Relaxed surfaces of MoAlB (Cmcm)

Miller indices refer to the conventional cell with roughly a = 3.2 Å, b = 14.0 Å, c = 3.1 Å. A slab's termination, or an adsorbate's site, needn't be the most stable one. Unless it was free, the lattice is the bulk crystal's, which may come from another functional.

A (111) slab (10 Al, 10 B and 10 Mo atoms), relaxed in r2SCAN:
30
Lattice="4.4556 0 0 -1.151 7.0761 0 0 0 24.3268" pbc="T T F"
B 4.053 0.053 7.426
Al 3.995 2.301 7.514
Mo 1.763 0.75 7.561
Al 1.768 3.678 7.786
B 1.779 5.946 8.02
Mo -0.449 5.282 8.196
B 0.718 6.756 9.496
Mo 4.073 0.435 9.665
Al 1.846 1.963 9.848
Al -0.386 3.371 10.023
Mo 1.853 4.896 10.335
B -0.374 5.647 10.43
B 2.997 6.402 11.706
Mo 1.904 0.087 11.811
Al 4.138 1.614 12.043
Al 1.914 3.01 12.284
Mo -0.308 4.537 12.515
B 1.904 5.298 12.621
B 0.82 6.053 13.897
Mo 3.048 6.804 13.992
Al 1.983 1.253 14.304
Al -0.25 2.661 14.478
Mo 1.979 4.189 14.662
B -0.272 4.944 14.83
Mo 0.894 6.418 16.131
B 3.122 5.754 16.306
Al 4.284 0.946 16.541
Al 2.057 2.323 16.813
Mo -0.167 3.874 16.766
B 2 4.571 16.901

A (150) slab (10 Al, 10 B and 10 Mo atoms), relaxed in r2SCAN:
30
Lattice="3.0976 0 0 0 10.6272 0 0 0 23.7116" pbc="T T F"
Al 2.323 1.86 7.396
B 0.774 6.369 7.411
B 2.323 5.697 7.52
Mo 0.774 4.092 7.58
Al 0.774 10.189 7.595
Mo 2.323 7.971 7.878
B 0.774 8.749 9.434
Al 0.774 2.04 9.641
Al 2.323 4.233 9.681
Mo 0.774 6.459 9.725
Mo 2.323 10.443 9.896
B 2.323 8.103 10.151
B 0.774 0.544 11.489
Al 0.774 4.473 11.815
Mo 0.774 8.852 11.777
Mo 2.323 2.237 11.935
Al 2.323 6.616 11.896
B 2.323 10.544 12.222
B 0.774 2.985 13.561
Mo 0.774 0.646 13.815
Mo 2.323 4.63 13.986
Al 0.774 6.856 14.031
Al 2.323 9.048 14.07
B 2.323 2.34 14.278
Mo 0.774 3.118 15.833
Al 2.323 0.9 16.117
Mo 2.323 6.997 16.132
B 0.774 5.392 16.192
B 2.323 4.719 16.301
Al 0.774 9.229 16.315

A (041) slab (10 Al, 10 B and 10 Mo atoms), relaxed in r2SCAN:
30
Lattice="3.2026 0 0 1.6013 9.3388 0 0 0 25.6338" pbc="T T F"
B 3.203 4.368 7.48
Al 3.203 0.66 7.928
Mo 1.601 2.848 8.012
Al 3.203 7.796 8.145
Mo 1.601 5.586 8.474
B 3.203 4.055 9.194
B 3.203 2.286 9.617
Mo 1.601 0.711 10.256
Al 1.601 7.89 10.308
Al 3.203 5.798 10.604
Mo 1.601 3.588 10.776
B 3.203 1.969 11.399
B 3.203 0.247 11.921
Mo 3.203 7.989 12.561
Al 1.601 5.812 12.698
Al 3.203 3.71 12.936
Mo 1.601 1.533 13.072
B 1.601 9.275 13.712
B 1.601 7.553 14.235
Mo 3.203 5.934 14.857
Al 1.601 3.724 15.029
Al 3.203 1.632 15.326
Mo 3.203 8.811 15.378
B 1.601 7.236 16.017
B 1.601 5.467 16.44
Mo 3.203 3.936 17.16
Al 1.601 1.726 17.489
Mo 3.203 6.674 17.622
Al 1.601 8.862 17.706
B 1.601 5.154 18.154

A (1 13 1) slab (22 Al, 22 B and 22 Mo atoms), relaxed in r2SCAN:
66
Lattice="4.4556 0 0 -1.5966 16.0713 0 0 0 26.8399" pbc="T T F"
Al 3.927 1.144 7.399
Mo 3.853 3.731 7.87
B 1.632 4.215 8.348
Al 0.172 15.331 8.39
B 2.758 5.469 8.695
Mo 1.712 1.87 8.776
Mo 0.46 5.854 9.401
Al 2.485 13.326 9.355
B 3.934 2.198 9.456
Al 0.402 8.645 9.526
B 0.572 3.623 9.781
Mo 2.4 15.968 9.786
Al 0.334 11.289 10.074
Al 2.687 6.97 10.293
B 1.767 0.257 10.455
Mo 2.772 3.949 10.452
Mo 0.25 14.026 10.725
B 2.838 1.66 10.797
Al 2.611 9.529 10.97
B 2.475 14.362 11.432
Mo 0.613 2.004 11.477
Mo 2.548 12.08 11.651
Al 0.536 4.712 11.769
B -0.897 15.764 11.808
Al 0.456 7.377 11.899
B 0.324 12.368 12.303
Mo 2.919 0.035 12.491
Mo 0.388 10.071 12.527
Al 2.837 2.772 12.812
B 1.393 13.787 12.762
Al 2.757 5.499 12.867
B 2.612 10.383 13.197
Mo 2.68 8.092 13.415
Mo -0.824 14.087 13.425
B -0.755 11.796 13.643
Al 0.696 0.609 13.973
Al 0.616 3.335 14.028
B 0.463 8.392 14.078
Mo 0.534 6.073 14.349
Mo 1.469 12.108 14.313
B 1.532 9.811 14.536
Al 1.4 14.802 14.941
B 2.753 6.415 15.032
Al 2.917 1.396 15.071
Mo -0.691 10.099 15.188
Mo 2.84 4.104 15.363
B -0.619 7.817 15.408
Al -0.754 12.65 15.87
B 0.615 4.448 16.043
Mo 1.606 8.153 16.115
Mo 0.681 2.159 16.388
B 1.686 5.851 16.385
Al -0.83 15.209 16.547
Al 1.523 10.89 16.765
B 2.881 2.484 17.058
Mo -0.543 6.211 17.053
Al 1.455 13.534 17.314
Mo 2.993 0.254 17.439
B 3.974 3.909 17.384
Al -0.629 8.853 17.485
B 0.695 0.639 18.145
Mo 1.741 4.238 18.064
B 1.821 1.893 18.492
Al 1.684 6.848 18.45
Mo 4.056 2.376 18.97
Al -0.474 4.964 19.441

A (081) slab (14 Al, 14 B and 14 Mo atoms), relaxed in r2SCAN:
42
Lattice="3.2026 0 0 1.6013 14.2251 0 0 0 26.2627" pbc="T T F"
Al 3.203 1.302 7.414
B 3.203 5.015 7.907
Mo 1.601 3.376 7.975
Al 1.601 12.904 8.952
Mo 1.601 5.914 9.206
B 3.203 2.443 9.401
Mo 1.602 0.756 9.539
B 3.203 4.238 9.459
Al 3.202 8.159 9.52
Al 1.601 10.322 10.149
Mo 1.601 3.333 10.851
B 3.203 1.611 11.004
Mo 3.203 12.383 11.047
B 1.602 14.055 10.973
Al 3.203 5.504 11.314
Al 1.601 7.593 11.642
Mo 3.202 9.664 12.334
B 1.601 11.366 12.367
Mo 1.601 0.67 12.456
B 1.601 13.175 12.55
Al 3.203 2.773 12.971
Al 1.601 4.827 13.292
B 1.601 8.65 13.712
Mo 3.202 6.931 13.806
B 1.601 10.46 13.895
Mo 3.203 12.161 13.928
Al 3.203 0.008 14.621
Al 1.601 2.096 14.948
Mo 3.202 9.442 15.216
B 1.601 5.989 15.259
B 1.601 7.771 15.29
Mo 3.203 4.267 15.411
Al 1.601 11.503 16.114
Mo 3.202 6.844 16.724
Al 3.203 13.667 16.743
B 1.601 3.362 16.804
B 1.601 5.157 16.862
Mo 3.203 1.687 17.057
Al 1.601 8.921 17.311
Mo 3.203 4.224 18.288
B 1.601 2.585 18.356
Al 1.601 6.299 18.849

A (170) slab (14 Al, 14 B and 14 Mo atoms), relaxed in r2SCAN:
42
Lattice="3.0976 0 0 0 13.209 0 0 0 26.0679" pbc="T T F"
Al 0.774 10.972 7.384
B 0.774 7.157 7.662
B 2.323 6.517 7.899
Mo 2.323 8.833 7.882
Mo 0.774 4.932 8.193
Al 2.323 2.682 8.299
Al 0.774 0.459 8.864
B 0.774 9.776 9.326
Mo 2.323 11.513 9.538
Mo 0.774 7.556 9.926
B 2.323 9.247 10.118
Al 2.323 5.355 10.237
Al 0.774 3.183 10.532
B 0.774 12.495 10.969
Mo 2.323 1.01 11.141
Mo 0.774 10.23 11.601
B 2.323 11.999 11.797
Al 2.323 8.028 12.025
Al 0.774 5.906 12.311
B 0.774 1.986 12.618
Mo 2.323 3.735 12.784
Mo 0.774 12.951 13.284
B 2.323 1.491 13.45
Al 2.323 10.78 13.757
Al 0.774 8.658 14.043
B 0.774 4.688 14.271
Mo 2.323 6.456 14.467
Mo 0.774 2.467 14.927
B 2.323 4.191 15.099
Al 2.323 0.294 15.536
Al 0.774 11.331 15.831
B 0.774 7.439 15.95
Mo 2.323 9.13 16.142
Mo 0.774 5.173 16.529
B 2.323 6.91 16.742
Al 2.323 3.018 17.204
Al 0.774 0.795 17.769
Mo 2.323 11.754 17.875
Mo 0.774 7.854 18.186
B 0.774 10.17 18.169
B 2.323 9.529 18.406
Al 2.323 5.714 18.684

A (0 10 1) slab (18 Al, 18 B and 18 Mo atoms), relaxed in r2SCAN:
54
Lattice="3.2026 0 0 1.6013 16.9915 0 0 0 27.9205" pbc="T T F"
Al 3.203 0.906 7.359
Mo 1.601 2.926 8.113
B 3.203 4.567 8.202
Al 1.601 15.101 8.679
Mo 1.601 0.144 9.412
B 3.203 1.856 9.435
Mo 1.601 5.339 9.584
B 3.203 3.645 9.671
Al 1.601 12.353 9.973
Al 3.203 7.552 10.115
Mo 3.203 14.379 10.728
B 1.601 16.08 10.757
B 3.203 0.874 10.94
Al 1.601 9.661 10.942
Mo 1.601 2.611 10.965
Al 3.203 4.735 11.644
Mo 3.203 11.645 12.013
B 1.601 13.319 12.082
Al 1.601 6.795 12.182
B 1.601 15.097 12.278
Mo 3.203 16.819 12.302
Al 3.203 1.882 13.004
Mo 3.203 8.808 13.057
B 1.601 10.506 13.24
Al 1.601 3.894 13.569
B 1.601 12.299 13.58
Mo 3.203 14.025 13.643
Mo 3.203 5.942 14.278
B 1.601 7.667 14.34
Al 1.601 16.072 14.352
B 1.601 9.46 14.681
Al 1.601 1.092 14.916
Mo 3.203 11.158 14.864
Mo 3.203 3.147 15.618
B 1.601 4.87 15.642
Al 1.601 13.171 15.739
B 1.601 6.647 15.838
Mo 3.203 8.321 15.908
Al 3.203 15.231 16.277
Mo 3.203 0.364 16.955
B 1.601 2.1 16.98
Al 1.601 10.306 16.978
B 1.601 3.886 17.163
Mo 3.203 5.587 17.193
Al 3.203 12.415 17.806
Al 1.601 7.613 17.947
B 3.203 16.321 18.249
Mo 1.601 14.628 18.337
B 1.601 1.119 18.486
Mo 3.203 2.831 18.509
Al 1.601 4.865 19.241
B 3.203 15.399 19.719
Mo 3.203 0.048 19.807
Al 1.601 2.068 20.562

A (061) slab (12 Al, 12 B and 12 Mo atoms), relaxed in r2SCAN:
36
Lattice="3.2026 0 0 1.6013 11.627 0 0 0 25.5704" pbc="T T F"
Al 1.601 11.07 7.409
B 3.203 3.189 7.457
Mo 1.601 1.572 7.723
Mo 1.601 4.219 8.65
Al 3.203 6.457 8.715
Al 1.601 8.645 9.041
B 3.203 2.593 9.094
B 3.203 0.808 9.244
Mo 3.203 10.791 9.572
Mo 1.601 1.854 10.579
Al 3.203 4.062 10.789
B 3.203 0.147 10.926
Al 1.601 6.169 10.894
B 1.601 9.976 11.059
Mo 3.203 8.302 11.32
Mo 3.203 11 12.462
Al 3.203 1.537 12.738
B 1.601 9.302 12.731
Al 1.601 3.635 12.832
B 1.601 7.497 12.839
Mo 3.203 5.799 13.109
Mo 3.203 8.498 14.25
B 1.601 6.823 14.512
B 1.601 5.026 14.645
Al 1.601 10.63 14.676
Al 1.601 1.11 14.781
Mo 3.203 3.319 14.992
Mo 3.203 6.009 15.999
B 1.601 4.365 16.327
B 1.601 2.58 16.477
Al 1.601 8.154 16.529
Mo 3.203 0.954 16.92
Al 3.203 10.342 16.856
Mo 3.203 3.6 17.847
B 1.601 1.983 18.113
Al 1.601 5.73 18.161

A (1 11 1) slab (20 Al, 20 B and 20 Mo atoms), relaxed in r2SCAN:
60
Lattice="4.4556 0 0 0.7055 14.0995 0 0 0 26.5742" pbc="T T F"
Al 3.928 1.422 7.405
Mo 3.852 4.041 7.7
B 1.63 4.558 8.15
B 2.759 5.833 8.408
Al 2.479 13.688 8.527
Mo 1.711 2.255 8.729
Al 4.854 9.047 9.042
Mo 0.46 6.27 9.086
B 3.933 2.624 9.385
Al 4.801 11.712 9.434
B 0.568 4.071 9.616
Mo 3.994 0.36 9.867
Al 2.687 7.43 9.916
Mo 2.771 4.443 10.263
Al 2.613 10.04 10.425
B 1.765 0.766 10.507
B 2.841 2.181 10.76
Mo 2.553 12.618 10.948
Mo 0.614 2.573 11.414
Al 0.535 5.29 11.529
Al 0.458 7.956 11.495
B 4.781 12.951 11.592
B 0.691 0.293 11.901
Mo 4.846 10.678 11.959
Mo 2.925 0.68 12.56
Al 2.754 6.143 12.579
B 2.623 11.036 12.602
Al 2.837 3.424 12.698
Mo 2.682 8.769 12.958
B 3.708 12.477 12.962
B 4.906 9.112 13.612
Mo 1.476 12.82 13.616
Al 0.616 4.065 13.876
Al 0.699 1.346 13.995
Mo 0.528 6.809 14.014
B 1.536 10.553 13.972
Mo 3.768 10.911 14.615
B 2.762 7.196 14.673
Al 2.918 2.199 15.045
B 3.833 8.638 14.983
Al 3.7 13.633 15.079
Mo 2.839 4.916 15.161
Mo 1.606 8.971 15.627
B 0.612 5.308 15.815
B 1.689 6.724 16.067
Al 1.545 11.549 16.149
Mo 0.682 3.046 16.311
Al 0.766 0.059 16.658
Mo 3.914 7.129 16.707
B 2.885 3.419 16.959
Al 3.813 9.877 17.14
B 3.975 4.865 17.189
Mo 2.993 1.22 17.488
Al 3.76 12.542 17.532
Mo 1.742 5.235 17.846
Al 1.679 7.9 18.048
B 0.694 1.656 18.166
B 1.823 2.931 18.424
Mo 4.057 3.448 18.875
Al 3.98 6.067 19.169

A (0 14 1) slab (22 Al, 22 B and 22 Mo atoms), relaxed in r2SCAN with the first 30 atoms held:
66
Lattice="3.2026 0 0 1.6013 22.7814 0 0 0 27.9399" pbc="T T F"
B 1.601 19.91 11.804
Al 1.601 8.595 12.041
Al 3.203 3.732 12.098
Mo 3.203 13.486 12.069
Mo 3.203 21.623 12.07
B 1.601 15.199 12.335
B 1.601 16.961 12.754
Al 3.203 0.784 13.049
Al 1.601 5.647 12.991
Mo 3.203 10.538 13.019
Mo 3.203 18.674 13.021
B 1.601 12.251 13.285
B 1.601 14.013 13.705
Al 1.601 2.699 13.941
Mo 3.203 7.589 13.969
Mo 3.203 15.726 13.971
Al 1.601 20.617 13.999
B 1.601 9.302 14.235
B 1.601 11.065 14.655
Mo 3.203 4.641 14.919
Mo 3.203 12.778 14.921
Al 1.601 17.669 14.949
Al 3.203 22.532 14.891
B 1.601 6.354 15.186
B 1.601 8.116 15.605
Al 3.203 19.583 15.841
Mo 3.203 1.693 15.87
Mo 3.203 9.829 15.871
Al 1.601 14.72 15.899
B 1.601 3.406 16.136
Al 3.203 0.535 7.316
Mo 1.601 2.439 8.342
Al 1.601 20.361 8.254
B 3.203 4.051 8.651
Al 1.601 17.43 9.203
Mo 3.203 22.29 9.247
B 3.203 1.199 9.5
B 3.203 2.934 9.981
Mo 1.601 4.604 10.137
Al 1.601 14.504 10.15
Mo 3.203 19.369 10.187
B 1.601 21.07 10.438
B 3.203 0.035 10.862
Al 3.203 6.642 11.021
Mo 1.601 1.745 11.127
Al 1.601 11.524 11.121
Mo 3.203 16.437 11.142
B 1.601 18.143 11.386
B 1.601 5.172 16.554
Mo 3.203 6.878 16.798
Al 1.601 11.791 16.819
Mo 1.601 21.57 16.813
Al 3.203 16.674 16.919
B 1.601 0.498 17.077
B 1.601 2.246 17.502
Mo 3.203 3.947 17.753
Al 1.601 8.811 17.79
Mo 1.601 18.711 17.803
B 3.203 20.382 17.959
B 3.203 22.117 18.44
Mo 3.203 1.026 18.693
Al 1.601 5.886 18.737
B 3.203 19.264 19.289
Mo 1.601 20.876 19.598
Al 1.601 2.954 19.686
Al 1.601 -0.001 20.624

A (191) slab (18 Al, 18 B and 18 Mo atoms), relaxed in r2SCAN:
54
Lattice="4.4556 0 0 -1.448 12.2156 0 0 0 26.1811" pbc="T T F"
Al 2.929 3.023 7.452
Mo 2.85 5.679 7.494
B 0.633 6.234 7.901
B 1.757 7.531 8.032
Al -0.591 10.761 8.404
Al 0.791 1.246 8.568
Mo 0.71 4.006 8.676
Mo -0.537 8.021 8.679
B 2.929 4.44 9.297
B -0.432 5.887 9.404
Al 1.691 9.248 9.4
Al 1.618 11.875 9.716
Mo 2.998 2.261 9.996
Mo 1.769 6.322 10.011
B 0.766 2.666 10.561
B 1.83 4.116 10.71
Al -0.537 9.924 10.953
Mo 0.842 0.453 11.188
Al -0.466 7.273 11.203
Mo -0.384 4.565 11.327
B 3.071 0.866 11.809
B 4.156 2.323 11.995
Al 1.754 8.213 12.184
Mo 1.686 10.859 12.351
Al 1.837 5.515 12.532
Mo 1.917 2.768 12.627
B -0.54 11.258 12.972
B 1.988 0.511 13.209
Al -0.389 6.254 13.649
Mo -0.469 9.002 13.554
Mo 4.217 0.91 13.83
Al -0.306 3.556 13.997
B 1.747 9.446 14.186
B 2.833 10.904 14.372
Mo 1.832 7.205 14.854
Al 1.914 4.496 14.978
Mo 0.606 11.316 14.993
Al 1.985 1.845 15.228
B -0.382 7.653 15.471
B 0.682 9.103 15.62
Mo -0.321 5.447 16.17
Mo 2.905 9.508 16.185
Al 2.838 12.11 16.466
Al -0.243 2.521 16.781
B 1.88 5.882 16.777
B 2.975 7.33 16.884
Mo 1.985 3.748 17.502
Mo 0.738 7.763 17.505
Al 0.657 10.523 17.613
Al 2.039 1.008 17.777
B -0.309 4.238 18.149
B 0.815 5.535 18.28
Mo 3.053 6.09 18.687
Al 2.974 8.746 18.729
